Relaxed surfaces of Ag4TeO5 (I4/m)

Miller indices refer to the conventional cell with roughly a = 8.3 Å, c = 3.9 Å. A slab's termination, or an adsorbate's site, needn't be the most stable one. Unless it was free, the lattice is the bulk crystal's, which may come from another functional.

A (101) slab (24 Ag, 30 O and 6 Te atoms), relaxed in r2SCAN with the first 22 atoms held:
60
Lattice="8.3955 0 0 0 9.2576 0 0 0 25.0138" pbc="T T F"
O 0 0.822 10.738
O 4.198 5.451 10.738
Ag 7.203 4.554 11.155
Ag 3.006 9.183 11.155
O 0.712 3.268 11.752
O 4.91 7.897 11.752
Ag 3.209 2.725 12.005
Ag 7.406 7.354 12.005
O 6.604 2.29 12.207
O 2.407 6.919 12.207
Te 0 1.644 12.507
Te 4.198 6.273 12.507
O 1.791 0.998 12.807
O 5.989 5.627 12.807
Ag 5.187 0.563 13.009
Ag 0.989 5.192 13.009
O 7.683 0.02 13.262
O 3.486 4.648 13.262
Ag 5.39 3.363 13.859
Ag 1.192 7.992 13.859
O 0 2.466 14.276
O 4.198 7.095 14.276
O 0.127 8.21 7.335
Ag 2.12 7.211 7.549
O 4.297 6.528 7.857
Ag 7.293 6.47 7.87
O 0.434 1.72 8.119
Ag 6.99 2.947 8.331
O 4.369 3.123 8.544
O 6.539 0.506 8.708
Ag 3.024 1.515 8.808
O 2.364 4.993 8.811
Te 8.39 0.035 8.925
Te 4.253 4.975 8.896
O 6.184 4.923 8.958
O 1.941 8.987 9.168
Ag 5.14 8.16 9.329
Ag 1.048 3.384 9.513
O 7.899 7.667 9.882
Ag 1.189 6.303 10.239
Ag 5.401 1.603 10.389
Ag 7.192 6.314 14.625
Ag 3.008 1.614 14.775
O 4.694 0.25 15.132
Ag 3.15 4.533 15.5
Ag 7.453 9.014 15.685
O 2.257 8.188 15.846
Te 8.34 2.942 16.117
O 6.409 2.994 16.056
Te 4.203 7.882 16.089
O 1.833 2.924 16.203
Ag 1.173 6.402 16.206
O 6.054 7.411 16.306
O 8.224 4.794 16.47
Ag 5.604 4.97 16.683
O 3.764 6.197 16.894
Ag 5.3 1.447 17.144
O 8.296 1.389 17.157
Ag 2.078 0.705 17.465
O 4.071 8.965 17.679

A (101) slab (12 Ag, 15 O and 3 Te atoms), relaxed in r2SCAN with the first 12 atoms held:
30
Lattice="6.2487 0 0 0.6089 6.219 0 0 0 24.5969" pbc="T T F"
Ag 1.355 2.838 10.321
O 6.249 5.667 10.738
Ag 4.285 2.277 11.155
O 3.958 4.551 11.752
Ag 2.075 0.546 12.005
O 6.365 3.354 12.207
Te 5.64 5.115 12.507
O 4.306 0.656 12.807
Ag 2.347 3.464 13.009
O 1.073 5.678 13.262
Ag 6.385 1.733 13.859
O 5.031 4.562 14.276
O 0.884 0.884 7.461
Ag 6.351 3.019 7.765
O 5.58 5.108 8.021
Ag 3.031 1.104 8.16
O 1.711 4.535 8.845
Te 0.651 6.165 8.929
O 5.023 1.45 9.047
Ag 3.829 4.665 9.29
O 1.505 0.721 9.95
Ag 3.086 1.237 14.658
O 2.729 3.555 15.497
Ag 1.597 5.734 15.498
O 5.023 2.323 15.979
Te 4.478 4.17 16.016
Ag 1.077 2.389 16.408
O 3.722 5.838 16.515
O 6.087 4.562 16.973
Ag 5.282 0.536 17.141

A (110) slab (12 Ag, 15 O and 3 Te atoms), relaxed in r2SCAN:
30
Lattice="3.9013 0 0 1.9506 5.9365 0 0 0 31.9224" pbc="T T F"
Ag 3.901 1.466 7.665
O 1.951 0.842 8.216
Ag 1.951 3.267 8.744
O 3.901 4.228 9.195
Te 1.951 0.006 10.002
O 3.901 0.04 9.995
O 1.951 1.765 10.787
Ag 3.901 2.838 11.451
O 3.901 5.177 11.772
Ag 1.951 4.516 12.85
Ag 1.951 1.425 13.138
O 3.901 0.758 14.187
Ag 3.901 3.113 14.533
O 1.951 4.164 15.202
Te 0 0 15.961
O 1.951 0 15.961
O 3.901 1.772 16.72
Ag 1.951 2.823 17.389
O 1.951 5.179 17.735
Ag 3.901 4.512 18.784
Ag 3.901 1.421 19.072
O 1.951 0.76 20.15
Ag 1.951 3.098 20.472
O 3.901 4.171 21.135
O 1.951 5.896 21.927
Te 3.901 5.93 21.921
O 1.951 1.709 22.728
Ag 3.901 2.669 23.179
O 3.901 5.095 23.707
Ag 1.951 4.471 24.258

A (321) slab (24 Ag, 30 O and 6 Te atoms), relaxed in r2SCAN with the first 24 atoms held:
60
Lattice="6.2487 0 0 -3.0446 11.0044 0 0 0 25.7774" pbc="T T F"
O 3.349 2.244 10.544
O 3.088 6.996 10.58
Ag 1.85 8.951 10.58
O 4.422 4.681 11.199
Ag 0.746 0.411 11.818
O -0.493 2.366 11.818
Ag 1.738 3.169 11.924
O -0.754 7.118 11.854
Te 3.813 6.241 12.199
O 2.132 5.365 12.543
Ag -0.361 9.313 12.473
Ag 3.676 1.067 12.579
O 1.87 10.116 12.579
O 3.204 7.802 13.198
Ag -0.472 3.532 13.817
O 4.538 5.487 13.817
Ag 0.521 6.29 13.923
O -1.972 10.239 13.854
Te 2.595 9.362 14.198
Ag 1.466 1.43 14.473
O 0.914 8.485 14.542
O 3.697 2.233 14.579
Ag 2.459 4.188 14.579
O 1.986 10.923 15.198
O 0.669 6.785 6.923
O -2.43 9.427 7.239
Ag -0.895 8.033 7.337
Ag 2.248 8.014 7.298
O 1.19 1.08 7.4
Ag 0.5 5.258 8.219
Ag 2.35 2.687 8.307
O 1.628 10.115 8.443
Te -2.915 10.938 8.365
O 4.257 3.816 8.574
Ag 3.718 5.994 8.641
O 5.522 1.412 9.314
Ag 3.151 0.045 9.799
O 0.495 3.887 9.795
O -2.025 10.297 9.867
Te 5.032 3.11 10.179
Ag 0.873 6.325 10.67
Ag 4.082 6.398 15.708
O -0.077 2.316 15.812
O 3.321 8.626 15.812
Ag -0.717 9.082 15.763
Te 4.489 1.49 16.159
Ag -0.188 4.726 16.53
O 2.769 0.834 16.655
O 1.934 4.561 16.881
O 4.304 3.256 17.227
Ag -2.595 9.962 17.671
O 5.171 0.66 17.787
O 3.868 6.406 17.809
Ag 0.199 10.341 18.056
Ag 0.668 1.702 18.261
Ag 2.246 7.626 18.32
Te 3.029 4.178 18.351
Ag -0.853 7.641 18.361
O 0.697 8.693 19.14
O 2.158 2.749 19.15

A (001) slab (24 Ag, 30 O and 6 Te atoms), relaxed in r2SCAN with the first 20 atoms held:
60
Lattice="8.3955 0 0 0 8.3955 0 0 0 24.1531" pbc="T T F"
Te 0 0 11.101
O 6.604 0.712 11.101
Ag 3.209 1.192 11.101
O 0.712 1.791 11.101
Ag 7.203 3.209 11.101
O 4.198 4.198 11.101
Ag 1.192 5.187 11.101
O 7.683 6.604 11.101
Ag 5.187 7.203 11.101
O 1.791 7.683 11.101
O 0 0 13.052
Ag 5.39 0.989 13.052
O 3.486 2.407 13.052
Ag 0.989 3.006 13.052
O 5.989 3.486 13.052
Te 4.198 4.198 13.052
O 2.407 4.91 13.052
Ag 7.406 5.39 13.052
O 4.91 5.989 13.052
Ag 3.006 7.406 13.052
O 1.892 0.137 7.033
O 8.258 1.892 7.033
Ag 2.871 2.142 7.024
Ag 6.253 2.871 7.024
Ag 2.142 5.525 7.024
Ag 5.525 6.253 7.024
O 0.137 6.503 7.033
O 6.503 8.258 7.033
O 4.198 4.198 7.205
Te 0 0 7.271
Ag 5.472 0.814 8.907
Ag 0.814 2.924 8.907
Ag 7.582 5.472 8.907
Ag 2.924 7.582 8.907
O 0 0 9.136
O 3.814 2.298 9.183
O 6.098 3.814 9.183
Te 4.198 4.198 9.2
O 2.298 4.581 9.183
O 4.581 6.098 9.183
Te 0 0 14.953
O 6.495 0.384 14.971
O 0.384 1.9 14.971
O 4.198 4.198 15.017
O 8.012 6.495 14.971
O 1.9 8.012 14.971
Ag 3.384 1.274 15.246
Ag 7.121 3.384 15.246
Ag 1.274 5.011 15.246
Ag 5.011 7.121 15.246
O 0 0 16.948
Te 4.198 4.198 16.882
Ag 6.34 1.327 17.129
Ag 1.327 2.055 17.129
O 4.335 2.305 17.12
O 2.305 4.06 17.12
O 6.09 4.335 17.12
O 4.06 6.09 17.12
Ag 7.069 6.34 17.129
Ag 2.055 7.069 17.129
